Relaxed structures from a DFT study of an adlayer of N(CH3)2 on Si-terminated HfSi(210) (axes b < c < a)

They can include metastable forms and reference structures, such as a clean host or a free molecule. Learned potentials proposed many of the starting structures, and made any amorphous part.

A slab (C12H36Hf24N6Si24), relaxed in rev-vdW-DF2 with the first 20 atoms held:
102
Lattice="11.48 0 0 -4.7718 9.3161 0 0 0 22.5" pbc="T T F"
Si 0.788 1.233 6
Si 4.815 4.577 6
Si -1.598 5.891 6
Si 2.429 9.235 6
Hf 9.566 1.217 6.156
Hf 3.223 2.393 6.156
Hf 7.18 5.875 6.156
Hf 0.837 7.051 6.156
Hf 6.514 2.595 6.669
Hf 0.172 3.771 6.669
Hf 4.129 7.253 6.669
Hf -2.214 8.428 6.669
Si 4.923 0.411 6.825
Si 8.95 3.754 6.825
Si 2.537 5.069 6.825
Si 6.564 8.412 6.825
Si 2.329 3.303 8.543
Si 7.395 4.618 8.543
Si -0.057 7.961 8.543
Si 5.009 9.276 8.543
Hf 4.712 4.62 8.742
Hf -1.645 5.773 8.726
Hf 2.314 9.276 8.734
Hf 0.73 1.112 8.751
Hf 4.03 1.346 9.188
Hf 1.64 6.022 9.222
Hf 6.816 7.137 9.223
Hf 9.205 2.505 9.27
Si 6.491 2.503 9.42
Si 0.085 3.782 9.367
Si 4.093 7.179 9.443
Si -2.314 8.456 9.394
Hf 2.283 3.325 11.135
Hf 7.405 4.557 11.134
Hf -0.143 8.083 11.124
Si 4.991 3.336 11.222
Si -2.437 6.717 11.244
Si 2.531 8.008 11.213
Si -0.101 2.018 11.283
Hf 4.933 9.13 11.595
Hf -0.684 4.726 11.781
Si 3.982 1.29 11.919
Hf 4.467 5.852 11.927
Hf 1.642 0.069 11.99
Si 1.743 5.822 11.99
Si 6.823 7.145 11.95
Hf 6.671 1.255 12.053
Si 9.064 2.586 12.089
H 0.491 8.085 13.224
N -1.667 3.622 13.525
N 0.57 5.934 13.457
N 4.426 8.703 13.631
H 7.965 4.693 13.692
H -1.086 7.282 13.689
H 2.46 7.924 13.728
H 3.25 3.701 13.786
C 0.003 7.243 13.797
N 4.747 5.181 13.906
H -0.12 2.274 13.977
N 1.838 0.087 14.1
N 6.373 1.253 14.139
H 11.089 0.161 14.213
H 2.034 2.174 14.323
C 8.903 4.527 14.251
H 4.436 0.43 14.401
H 4.795 3.147 14.436
C 4.09 3.997 14.426
H -2.104 5.509 14.413
H -3.136 7.327 14.424
C 3.339 8.065 14.359
H 8.26 2.09 14.493
C -0.85 2.893 14.505
H 1.455 4.312 14.491
H 6.408 6.341 14.502
C 5.428 9.012 14.648
C 1.136 5.339 14.685
H 3.661 7.076 14.73
H 0.254 7.521 14.829
C 1.945 1.269 14.936
C 5.718 5.591 14.903
C 5.292 0.786 14.985
C 7.348 1.843 15.034
H 2.009 5.913 15.036
C -2.953 8.252 14.985
H 10.002 2.253 15.139
H -0.326 3.583 15.172
H 8.635 4.115 15.238
H 5.737 8.095 15.169
H 3.045 8.666 15.237
H 6.307 4.723 15.258
H 9.769 0.356 15.423
H 6.946 2.76 15.513
H 3.71 4.15 15.46
H 0.38 5.34 15.487
H -1.997 8.152 15.542
H 2.82 1.224 15.612
H 1.055 1.372 15.594
H 4.936 1.593 15.657
H 0.872 9.292 15.662
H 5.224 6.014 15.806
H -3.745 8.345 15.757
H 7.613 1.157 15.868

A slab (C14H42Hf24N7Si24), relaxed in rev-vdW-DF2 with the first 20 atoms held:
111
Lattice="11.48 0 0 -4.7718 9.3161 0 0 0 22.5" pbc="T T F"
Si 0.788 1.233 6
Si 4.815 4.577 6
Si -1.598 5.891 6
Si 2.429 9.235 6
Hf 9.566 1.217 6.156
Hf 3.223 2.393 6.156
Hf 7.18 5.875 6.156
Hf 0.837 7.051 6.156
Hf 6.514 2.595 6.669
Hf 0.172 3.771 6.669
Hf 4.129 7.253 6.669
Hf -2.214 8.428 6.669
Si 4.923 0.411 6.825
Si 8.95 3.754 6.825
Si 2.537 5.069 6.825
Si 6.564 8.412 6.825
Si 2.329 3.303 8.543
Si 7.395 4.618 8.543
Si -0.057 7.961 8.543
Si 5.009 9.276 8.543
Hf 4.7 4.611 8.733
Hf 2.316 9.262 8.75
Hf 0.725 1.146 8.768
Hf -1.667 5.801 8.755
Hf 4.039 1.379 9.13
Hf 9.189 2.494 9.226
Hf 1.658 6.019 9.161
Hf 6.825 7.153 9.248
Si 6.468 2.505 9.4
Si 4.095 7.168 9.409
Si 0.048 3.843 9.459
Si -2.314 8.492 9.459
Si -0.146 2.075 11.239
Hf 2.23 3.347 11.185
Si 4.954 3.322 11.238
Hf 7.352 4.513 11.176
Hf 4.981 9.191 11.175
Si -2.506 6.675 11.312
Hf -0.125 7.946 11.329
Si 2.613 7.964 11.261
Si 3.937 1.216 11.736
Si 1.641 5.853 11.804
Hf 6.602 1.164 11.974
Si 8.985 2.403 11.959
Hf 4.303 5.832 12.005
Si 6.66 7.074 11.979
Hf 1.529 0.099 12.095
Hf -0.737 4.746 12.303
H 10.433 0.405 13.211
H 2.969 2.789 13.178
H 1.253 3.363 13.428
N -0.033 7.94 13.44
N 9.328 3.335 13.536
H 7.725 4.758 13.463
N 6.921 8.038 13.573
C 2.032 2.654 13.802
H 5.184 3.928 13.845
H 4.793 8.198 13.755
C 5.704 8.802 13.849
N 1.599 1.299 13.884
H -2.07 8.145 13.858
H 3.637 0.307 14.049
H 7.257 3.107 14.043
H 1.488 6.631 14.031
H 1.959 8.31 13.957
N 6.47 1.229 14.103
H -0.417 2.288 14.105
C 8.05 3.864 14.056
N 4.317 5.837 14.119
C 1.133 7.648 14.228
C -1.089 8.54 14.195
N -0.125 5.072 14.328
H -2.031 5.922 14.271
H 4.516 1.989 14.416
H 8.376 0.421 14.486
C 10.119 2.617 14.554
C 4.835 4.592 14.648
H 6.648 6.243 14.68
H 2.356 3.042 14.773
H -3.217 6.981 14.85
C 7.199 7.185 14.751
H 9.598 1.741 14.933
H 1.905 4.873 14.86
H 5.74 9.22 14.866
C 7.514 0.824 15.023
C 5.392 1.657 14.978
C -1.252 5.653 15.001
H 3.433 7.569 14.969
H 8.167 4.25 15.076
H 4.062 4.055 15.232
C 1.493 0.928 15.291
H 5.684 4.752 15.35
C 0.911 4.885 15.315
C 3.911 6.634 15.26
H 0.944 7.754 15.312
H -1.015 8.355 15.281
H -1.141 3.266 15.407
H -3.355 9.166 15.424
H -0.969 6.572 15.537
H 5.732 2.483 15.639
H 7.152 0.049 15.728
H 5.089 0.838 15.661
H 7.837 1.672 15.661
H 6.87 7.692 15.67
H 0.622 1.396 15.796
H -1.709 4.996 15.775
H 2.388 1.26 15.856
H 0.779 3.946 15.901
H 3.202 6.079 15.903
H 4.778 6.877 15.909
H 0.9 5.707 16.056

A slab (C14H42Hf24N7Si24), relaxed in rev-vdW-DF2 with the first 20 atoms held:
111
Lattice="11.48 0 0 -4.7718 9.3161 0 0 0 22.5" pbc="T T F"
Si 0.788 1.233 6
Si 4.815 4.577 6
Si -1.598 5.891 6
Si 2.429 9.235 6
Hf 9.566 1.217 6.156
Hf 3.223 2.393 6.156
Hf 7.18 5.875 6.156
Hf 0.837 7.051 6.156
Hf 6.514 2.595 6.669
Hf 0.172 3.771 6.669
Hf 4.129 7.253 6.669
Hf -2.214 8.428 6.669
Si 4.923 0.411 6.825
Si 8.95 3.754 6.825
Si 2.537 5.069 6.825
Si 6.564 8.412 6.825
Si 2.329 3.303 8.543
Si 7.395 4.618 8.543
Si -0.057 7.961 8.543
Si 5.009 9.276 8.543
Hf 0.733 1.139 8.753
Hf 4.695 4.618 8.751
Hf -1.667 5.811 8.761
Hf 2.32 9.277 8.762
Hf 4.034 1.375 9.163
Hf 9.196 2.494 9.212
Hf 1.669 6.029 9.154
Hf 6.836 7.154 9.233
Si 6.471 2.519 9.403
Si 4.089 7.187 9.427
Si 0.075 3.847 9.458
Si -2.309 8.501 9.454
Si -0.111 2.103 11.207
Hf 2.273 3.337 11.161
Hf 7.353 4.547 11.159
Hf 4.983 9.26 11.173
Si 4.98 3.326 11.268
Si -2.491 6.689 11.325
Hf -0.134 7.985 11.299
Si 2.606 7.978 11.323
Si 4 1.214 11.825
Si 1.504 5.822 11.763
Si 6.636 7.13 11.935
Hf 6.691 1.201 11.978
Si 9.071 2.527 11.951
Hf 4.301 5.837 11.972
Hf 1.556 0.168 12.082
H 2.92 2.973 13.209
Hf -0.701 5.415 13.244
H 10.438 0.375 13.315
H 1.19 3.449 13.528
N 9.452 3.528 13.54
H 7.636 4.681 13.489
N 6.995 8.048 13.533
N -0.36 7.537 13.565
N 1.658 1.381 13.912
C 2.014 2.762 13.858
H 5.292 3.868 13.916
H 4.906 8.146 13.908
H -2.294 8.247 13.873
C 5.797 8.78 13.945
H 1.529 8.338 14.018
N 6.567 1.153 14.119
H -0.343 2.37 14.101
C 8.15 3.919 14.12
N 4.31 5.729 14.082
H 1.466 6.585 14.123
H 7.481 3.053 14.223
H -3.241 6.545 14.307
C 0.892 7.503 14.331
C -1.306 8.308 14.339
H 3.746 0.045 14.384
H 4.597 1.881 14.412
H 8.438 0.266 14.487
C -1.321 2.654 14.509
C 7.329 7.084 14.591
H 9.591 1.741 14.673
C 4.888 4.543 14.681
H 6.514 6.359 14.702
H 2.356 3.148 14.832
H 3.31 7.448 14.799
C 7.585 0.671 15.033
C 5.475 1.565 14.985
H 5.911 9.176 14.967
H 8.294 4.398 15.098
H 1.534 4.861 15.233
C 3.838 6.567 15.167
C 1.533 1.009 15.317
H 4.135 3.99 15.275
H 5.708 4.787 15.395
N -0.528 5.304 15.351
H 0.694 7.547 15.415
H -1.399 7.917 15.371
H -3.399 9.255 15.444
H -1.193 3.169 15.467
H 5.79 2.398 15.649
H 7.494 7.582 15.561
H 5.18 0.74 15.666
H 7.932 1.47 15.723
H 2.414 9.189 15.692
H 0.698 1.533 15.827
H 3.157 6.011 15.837
H 4.677 6.912 15.811
H 2.451 1.27 15.884
C 0.726 4.927 15.968
H -2.431 5.946 16.063
C -1.475 5.549 16.421
H 0.659 3.94 16.482
H 1.037 5.666 16.737
H -1.693 4.626 17.008
H -1.069 6.284 17.15

A slab (C14H42Hf24N7Si24), relaxed in rev-vdW-DF2 with the first 20 atoms held:
111
Lattice="11.48 0 0 -4.7718 9.3161 0 0 0 22.5" pbc="T T F"
Si 0.788 1.233 6
Si 4.815 4.577 6
Si -1.598 5.891 6
Si 2.429 9.235 6
Hf 9.566 1.217 6.156
Hf 3.223 2.393 6.156
Hf 7.18 5.875 6.156
Hf 0.837 7.051 6.156
Hf 6.514 2.595 6.669
Hf 0.172 3.771 6.669
Hf 4.129 7.253 6.669
Hf -2.214 8.428 6.669
Si 4.923 0.411 6.825
Si 8.95 3.754 6.825
Si 2.537 5.069 6.825
Si 6.564 8.412 6.825
Si 2.329 3.303 8.543
Si 7.395 4.618 8.543
Si -0.057 7.961 8.543
Si 5.009 9.276 8.543
Hf 4.713 4.607 8.742
Hf 2.315 9.256 8.731
Hf 0.719 1.139 8.762
Hf -1.66 5.803 8.767
Hf 1.656 6.03 9.142
Hf 4.038 1.351 9.158
Hf 9.212 2.487 9.22
Hf 6.821 7.162 9.234
Si 6.488 2.489 9.396
Si 0.076 3.826 9.441
Si 4.113 7.155 9.433
Si -2.332 8.495 9.477
Si 4.988 3.276 11.174
Hf 7.339 4.545 11.178
Si -2.551 6.744 11.234
Hf -0.135 7.996 11.184
Hf 4.986 9.187 11.171
Si -0.083 2.017 11.327
Hf 2.269 3.295 11.27
Si 2.616 7.954 11.264
Si 3.975 1.17 11.803
Si 1.572 5.89 11.778
Si 9.005 2.44 11.899
Hf 6.676 1.166 12.007
Si 6.375 6.985 11.977
Hf -0.851 4.776 12.051
Hf 1.583 0.112 12.376
Hf 4.008 5.479 12.72
H 0.586 7.513 13.249
H 8.055 5.014 13.315
N 2.811 3.729 13.428
H -1.174 7.961 13.415
N 9.401 3.381 13.475
N 6.948 7.956 13.508
H 5.253 9.281 13.497
H 4.267 2.229 13.833
H 4.92 3.811 13.77
C -0.362 7.312 13.832
H 2.708 8.487 13.802
H 7.307 3.454 13.869
C 8.197 4.09 13.921
N -0.711 5.927 13.89
H -2.815 6.846 14.018
N 6.74 1.146 14.129
H -0.744 1.936 14.107
C 3.98 3.255 14.102
H 1.064 4.692 14.107
C 5.72 8.49 14.129
H 1.029 2.914 14.209
C 1.658 3.802 14.33
H 4.974 7.703 14.307
H 4.174 0.411 14.393
N 2.049 0.646 14.464
C 9.829 2.411 14.487
C 7.746 7.209 14.494
H 9.055 1.645 14.634
C 2.446 9.181 14.616
N 4.043 5.935 14.79
H -0.129 7.729 14.819
H 7.192 6.346 14.873
H 2.031 6.569 14.903
H 8.314 4.454 14.953
C 3.346 0.497 15.104
H 6.044 2.899 15.139
H 5.948 8.978 15.082
H 3.912 3.376 15.19
H 1.675 8.702 15.247
H 0.161 1.156 15.35
C 6.44 1.902 15.333
H 5.927 5.09 15.262
C -0.838 5.552 15.295
H -3.465 7.846 15.343
H 3.346 9.295 15.26
H 1.975 3.845 15.385
H -0.84 4.471 15.427
H -1.44 2.878 15.462
C 1.191 0.935 15.609
C 2.888 6.366 15.555
C 5.076 5.589 15.744
H 3.554 1.353 15.778
H -1.753 5.962 15.774
H -1.419 8.919 15.769
H 0.016 5.939 15.886
H 5.707 1.364 15.966
H 7.35 2.027 15.96
H 3.116 7.277 16.145
H 1.574 1.814 16.168
H 2.583 5.595 16.292
H 5.463 6.483 16.28
H 1.182 0.107 16.356
H 4.689 4.901 16.526

A slab (C14H42Hf24N7Si24), relaxed in rev-vdW-DF2 with the first 20 atoms held:
111
Lattice="11.48 0 0 -4.7718 9.3161 0 0 0 22.5" pbc="T T F"
Si 0.788 1.233 6
Si 4.815 4.577 6
Si -1.598 5.891 6
Si 2.429 9.235 6
Hf 9.566 1.217 6.156
Hf 3.223 2.393 6.156
Hf 7.18 5.875 6.156
Hf 0.837 7.051 6.156
Hf 6.514 2.595 6.669
Hf 0.172 3.771 6.669
Hf 4.129 7.253 6.669
Hf -2.214 8.428 6.669
Si 4.923 0.411 6.825
Si 8.95 3.754 6.825
Si 2.537 5.069 6.825
Si 6.564 8.412 6.825
Si 2.329 3.303 8.543
Si 7.395 4.618 8.543
Si -0.057 7.961 8.543
Si 5.009 9.276 8.543
Hf 4.713 4.608 8.742
Hf 2.315 9.257 8.731
Hf 0.718 1.14 8.763
Hf -1.661 5.804 8.768
Hf 1.655 6.03 9.142
Hf 4.038 1.351 9.158
Hf 9.211 2.487 9.221
Hf 6.82 7.162 9.233
Si 6.487 2.49 9.396
Si 0.074 3.827 9.441
Si 4.112 7.156 9.434
Si -2.333 8.496 9.477
Si 4.986 3.277 11.175
Hf 7.336 4.546 11.178
Si -2.554 6.747 11.234
Hf -0.137 7.998 11.184
Hf 4.983 9.19 11.171
Si -0.085 2.02 11.327
Hf 2.268 3.297 11.269
Si 2.615 7.956 11.264
Si 3.973 1.172 11.804
Si 1.57 5.891 11.778
Si 9.003 2.443 11.9
Hf 6.675 1.169 12.005
Hf -0.854 4.778 12.05
Si 6.371 6.987 11.976
Hf 1.58 0.115 12.376
Hf 4.005 5.48 12.721
H 0.59 7.515 13.248
H 8.062 5.026 13.313
N 2.804 3.73 13.428
H -1.17 7.968 13.4
N 9.399 3.386 13.475
N 6.941 7.961 13.507
H 5.248 9.29 13.497
H 4.259 2.23 13.836
H 4.913 3.812 13.772
C -0.361 7.318 13.826
H 2.703 8.492 13.803
H 7.303 3.468 13.858
C 8.196 4.099 13.918
N -0.713 5.935 13.887
H -2.816 6.861 14.023
N 6.737 1.151 14.127
H -0.752 1.937 14.109
C 3.973 3.257 14.104
H 1.057 4.695 14.101
C 5.712 8.494 14.126
H 1.022 2.917 14.21
C 1.65 3.807 14.329
H 4.963 7.708 14.298
H 4.168 0.413 14.395
N 2.043 0.649 14.464
C 9.825 2.418 14.49
C 7.739 7.216 14.495
H 9.047 1.657 14.639
C 2.444 9.187 14.617
N 4.035 5.937 14.79
H -0.135 7.739 14.813
H 7.189 6.348 14.866
H 2.022 6.568 14.908
H 8.31 4.459 14.951
C 3.339 0.498 15.106
H 6.044 2.908 15.13
H 5.937 8.976 15.083
H 3.903 3.379 15.192
H 0.153 1.154 15.35
C 6.437 1.911 15.329
H 5.922 5.095 15.26
C -0.843 5.563 15.292
H -3.481 7.852 15.348
H 1.674 8.711 15.25
H 3.346 9.302 15.258
H 1.966 3.853 15.383
H -0.838 4.482 15.429
H -1.44 2.887 15.463
C 1.184 0.939 15.609
C 2.882 6.368 15.558
C 5.072 5.595 15.742
H 3.546 1.351 15.782
H -1.762 5.969 15.767
H -1.429 8.917 15.768
H 0.005 5.958 15.885
H 5.701 1.377 15.961
H 7.346 2.036 15.958
H 3.11 7.281 16.144
H 1.564 1.821 16.164
H 2.581 5.598 16.298
H 5.458 6.49 16.276
H 1.179 0.113 16.358
H 4.688 4.907 16.527

A slab (C16H48Hf24N8Si24), relaxed in rev-vdW-DF2 with the first 20 atoms held:
120
Lattice="11.48 0 0 -4.7718 9.3161 0 0 0 22.5" pbc="T T F"
Si 0.788 1.233 6
Si 4.815 4.577 6
Si -1.598 5.891 6
Si 2.429 9.235 6
Hf 9.566 1.217 6.156
Hf 3.223 2.393 6.156
Hf 7.18 5.875 6.156
Hf 0.837 7.051 6.156
Hf 6.514 2.595 6.669
Hf 0.172 3.771 6.669
Hf 4.129 7.253 6.669
Hf -2.214 8.428 6.669
Si 4.923 0.411 6.825
Si 8.95 3.754 6.825
Si 2.537 5.069 6.825
Si 6.564 8.412 6.825
Si 2.329 3.303 8.543
Si 7.395 4.618 8.543
Si -0.057 7.961 8.543
Si 5.009 9.276 8.543
Hf 2.309 9.252 8.748
Hf 0.707 1.147 8.778
Hf 4.706 4.577 8.775
Hf -1.67 5.807 8.78
Hf 4.05 1.38 9.097
Hf 1.656 6.027 9.101
Hf 9.219 2.511 9.22
Hf 6.833 7.176 9.249
Si 4.119 7.132 9.392
Si 6.499 2.476 9.451
Si 0.071 3.846 9.485
Si -2.312 8.514 9.509
Hf 4.918 9.251 11.124
Hf 7.288 4.594 11.188
Si 2.672 7.845 11.196
Si -0.136 2.046 11.319
Hf 2.265 3.235 11.264
Si 5.018 3.159 11.329
Si -2.532 6.774 11.271
Hf -0.065 7.936 11.287
Si 3.835 1.096 11.679
Si 1.58 5.808 11.724
Si 8.767 2.386 11.89
Si 6.124 6.944 11.877
Hf -0.894 4.764 12.257
Hf -3.345 9.298 12.403
Hf 6.59 0.807 12.521
Hf 3.966 5.312 12.899
H 9.789 0.319 13.156
H 8.249 5.262 13.197
N 9.172 3.354 13.427
N 2.683 3.604 13.448
H 7.092 3.878 13.44
N 6.47 7.994 13.425
N 0.703 8.409 13.383
C 8.091 4.285 13.717
H 4.35 8.022 13.716
C 5.221 8.691 13.735
H 0.165 1.409 13.811
H -1.89 7.329 13.775
H 4.95 1.089 13.884
H 0.622 3.585 13.884
H 2.432 7.291 13.918
H 4.557 2.843 13.952
H 1.411 5.14 14.13
H -1.094 9.275 14.054
C 4.751 0.036 14.197
C 1.56 4.069 14.222
H 3.176 1.757 14.295
C 3.524 2.794 14.312
N -0.93 5.522 14.344
H 0.842 6.551 14.306
C 1.404 7.49 14.262
H 6.207 2.763 14.519
H 7.393 6.405 14.459
N 1.787 0.285 14.555
N 7.266 0.956 14.627
H 9.309 1.608 14.578
C 9.629 2.644 14.622
H -0.777 2.72 14.713
C -1.541 6.785 14.659
C 6.791 7.282 14.67
H 5.279 9.106 14.744
C 0.669 1.141 14.767
H 8.064 4.548 14.78
H 6.099 4.652 14.947
N 4.181 5.532 15.015
H 5.852 6.972 15.129
H 0.976 2.084 15.249
H -0.818 7.414 15.203
C 6.63 2.082 15.261
H 3.51 3.166 15.345
H 1.697 3.845 15.287
H 1.467 7.899 15.272
H 0.251 9.305 15.259
H -0.093 0.7 15.447
H -2.384 6.657 15.364
H 7.344 7.932 15.351
H 3.454 8.54 15.445
H 9.198 3.087 15.527
C 7.802 0.183 15.737
C 5.325 4.91 15.668
C -0.624 5.043 15.693
H -0.153 4.066 15.761
H 2.304 6.21 15.794
C 2.331 0.124 15.901
H 5.794 1.779 15.935
H 7.322 2.673 15.896
H -1.633 8.719 15.986
C 3.289 5.88 16.116
H 5.032 3.994 16.216
H 0.038 5.769 16.221
H 8.588 0.754 16.286
H 2.702 1.097 16.296
H -1.547 4.997 16.314
H 5.787 5.579 16.424
H 2.246 9.294 16.502
H -3.238 9.124 16.609
H 3.736 6.675 16.75
H 3.135 5.007 16.786

A slab (C16H48Hf24N8Si24), relaxed in rev-vdW-DF2 with the first 20 atoms held:
120
Lattice="11.48 0 0 -4.7718 9.3161 0 0 0 22.5" pbc="T T F"
Si 0.788 1.233 6
Si 4.815 4.577 6
Si -1.598 5.891 6
Si 2.429 9.235 6
Hf 9.566 1.217 6.156
Hf 3.223 2.393 6.156
Hf 7.18 5.875 6.156
Hf 0.837 7.051 6.156
Hf 6.514 2.595 6.669
Hf 0.172 3.771 6.669
Hf 4.129 7.253 6.669
Hf -2.214 8.428 6.669
Si 4.923 0.411 6.825
Si 8.95 3.754 6.825
Si 2.537 5.069 6.825
Si 6.564 8.412 6.825
Si 2.329 3.303 8.543
Si 7.395 4.618 8.543
Si -0.057 7.961 8.543
Si 5.009 9.276 8.543
Hf 0.723 1.139 8.782
Hf 4.696 4.591 8.76
Hf -1.663 5.798 8.782
Hf 2.311 9.249 8.76
Hf 4.045 1.373 9.118
Hf 1.659 6.031 9.118
Hf 9.222 2.509 9.211
Hf 6.836 7.167 9.211
Si 6.494 2.482 9.413
Si 4.108 7.14 9.413
Si 0.08 3.834 9.503
Si -2.306 8.492 9.503
Hf 7.285 4.605 11.134
Hf 4.9 9.263 11.134
Si -0.127 2.057 11.29
Si 5.034 3.194 11.287
Hf 2.285 3.259 11.309
Si -2.513 6.716 11.29
Hf -0.101 7.917 11.309
Si 2.648 7.852 11.287
Si 3.923 1.139 11.735
Si 1.537 5.797 11.735
Si 8.524 2.305 11.782
Si 6.136 6.962 11.782
Hf 1.43 0.051 12.292
Hf -0.956 4.708 12.292
Hf 6.441 0.738 12.849
Hf 4.055 5.396 12.851
N 9.161 3.189 13.301
N 6.774 7.847 13.3
H 7.43 4.5 13.355
H 5.042 9.158 13.355
N 2.893 3.649 13.483
N 0.508 8.307 13.483
H -0.893 1.775 13.834
H -3.279 6.434 13.833
H 4.747 2.764 13.932
H 2.362 7.422 13.933
C 8.045 3.827 13.991
H 1.048 4.508 14.034
C 5.659 8.485 13.99
H -1.337 9.167 14.034
H 0.772 2.546 14.131
H -1.614 7.205 14.131
H 4.765 0.923 14.159
C 9.669 2.19 14.234
H 2.378 5.581 14.159
C 7.283 6.849 14.233
H 8.927 1.401 14.303
H 3.293 1.795 14.343
C 3.717 2.802 14.323
C 2.101 4.514 14.311
H 6.541 6.059 14.301
H 0.907 6.453 14.343
C 1.331 7.46 14.323
C -0.285 9.173 14.311
N 1.514 0.608 14.431
H 7.381 3.049 14.386
N -0.872 5.267 14.431
H 4.995 7.706 14.386
H 8.415 4.459 14.813
H 6.028 9.117 14.811
C 1.029 1.861 14.941
C -1.358 6.519 14.941
N 6.942 0.899 14.973
H 6.094 4.114 15.033
N 4.554 5.558 14.975
H 3.707 8.768 15.034
H 9.811 2.608 15.235
H 7.424 7.266 15.234
H 3.764 3.198 15.344
H 1.377 7.856 15.344
H 2.231 4.337 15.385
H -0.154 8.996 15.385
H -0.081 3.601 15.533
H -2.467 8.259 15.534
H 0.146 1.692 15.593
H 1.769 2.346 15.607
H -2.24 6.35 15.592
H -0.618 7.005 15.608
C 7.946 0.134 15.69
H 5.387 2.176 15.687
C -0.541 4.571 15.671
C 5.56 4.794 15.69
H 2.996 6.83 15.692
C -2.926 9.229 15.672
C 6.251 1.619 16.034
C 3.862 6.275 16.038
H 8.69 0.78 16.204
H 6.302 5.442 16.205
H 2.553 0.527 16.274
H -1.438 4.441 16.319
H 0.167 5.186 16.274
H -3.823 9.099 16.319
H 6.934 2.336 16.54
H 5.094 4.187 16.492
H 4.544 6.994 16.543
H 2.706 8.845 16.493
H 5.9 0.923 16.828
H 3.514 5.577 16.831

A slab (C16H48Hf24N8Si24), relaxed in rev-vdW-DF2 with the first 20 atoms held:
120
Lattice="11.48 0 0 -4.7718 9.3161 0 0 0 22.5" pbc="T T F"
Si 0.788 1.233 6
Si 4.815 4.577 6
Si -1.598 5.891 6
Si 2.429 9.235 6
Hf 9.566 1.217 6.156
Hf 3.223 2.393 6.156
Hf 7.18 5.875 6.156
Hf 0.837 7.051 6.156
Hf 6.514 2.595 6.669
Hf 0.172 3.771 6.669
Hf 4.129 7.253 6.669
Hf -2.214 8.428 6.669
Si 4.923 0.411 6.825
Si 8.95 3.754 6.825
Si 2.537 5.069 6.825
Si 6.564 8.412 6.825
Si 2.329 3.303 8.543
Si 7.395 4.618 8.543
Si -0.057 7.961 8.543
Si 5.009 9.276 8.543
Hf 4.696 4.593 8.749
Hf 0.717 1.149 8.781
Hf -1.678 5.805 8.778
Hf 2.32 9.235 8.775
Hf 4.042 1.37 9.101
Hf 1.665 6.038 9.097
Hf 9.22 2.519 9.249
Hf 6.835 7.169 9.22
Si 6.506 2.475 9.392
Si 0.075 3.857 9.509
Si 4.115 7.134 9.451
Si -2.314 8.505 9.486
Hf 7.307 4.594 11.124
Si 5.061 3.188 11.196
Hf 4.905 9.253 11.187
Si -0.143 2.117 11.271
Hf 2.324 3.278 11.288
Si -2.52 6.705 11.318
Si 2.636 7.818 11.329
Hf -0.117 7.894 11.264
Si 3.97 1.151 11.725
Si 1.456 5.756 11.679
Si 8.515 2.288 11.879
Si 6.385 7.046 11.891
Hf 1.496 0.108 12.257
Hf -0.954 4.642 12.404
Hf 4.209 5.465 12.524
Hf 6.358 0.655 12.898
H 10.638 0.607 13.197
H 7.413 4.984 13.154
N 8.861 3.34 13.425
N 3.092 3.751 13.384
N 6.79 8.015 13.427
N 0.303 8.264 13.447
H 4.71 8.537 13.438
H 6.74 3.371 13.712
C 7.612 4.038 13.733
C 5.709 8.946 13.716
H 0.495 2.668 13.776
H -2.214 6.068 13.813
H 4.824 2.637 13.921
H 2.568 5.748 13.881
H -1.758 8.241 13.88
H 2.177 7.501 13.953
H 3.798 0.481 14.127
H 1.296 4.618 14.054
C 2.369 4.695 14.197
C -0.822 8.726 14.219
N 1.463 0.866 14.345
H 3.234 1.895 14.309
C 3.795 2.834 14.265
H 0.795 6.416 14.294
C 1.143 7.453 14.311
H 9.781 1.75 14.463
H 3.829 7.423 14.519
N -0.593 4.944 14.558
N 4.885 5.614 14.63
H 6.922 6.272 14.583
C 7.248 7.307 14.623
C 0.848 2.126 14.66
C 9.179 2.628 14.672
H 7.668 4.454 14.742
H -3.158 7.378 14.71
C -1.712 5.799 14.77
H 5.68 9.209 14.78
H 3.715 9.313 14.947
N 6.569 0.877 15.015
H 8.239 2.32 15.129
H 1.571 2.758 15.202
H 3.858 3.246 15.274
H 2.641 4.651 15.259
H -1.405 6.742 15.253
C 4.251 6.742 15.262
H 1.127 7.824 15.346
H -0.686 8.503 15.285
H 0.006 1.996 15.367
H 9.731 3.278 15.354
H 5.846 3.883 15.449
H -2.473 5.357 15.448
H 6.822 7.755 15.528
C 7.714 0.255 15.668
C 1.771 0.387 15.694
C 5.422 4.843 15.74
H 4.692 1.554 15.796
H -2.531 8.726 15.761
C -0.048 4.784 15.904
H 3.414 6.441 15.936
H 4.943 7.333 15.897
H 0.761 4.064 15.99
C 5.677 1.223 16.116
H 2.434 1.113 16.22
H 2.649 8.656 16.216
H 0.848 0.342 16.317
H 6.207 5.414 16.289
H 0.321 5.757 16.299
H 8.176 0.925 16.424
H 4.638 4.638 16.506
H -0.845 4.466 16.612
H 5.524 0.35 16.787
H 6.125 2.018 16.751
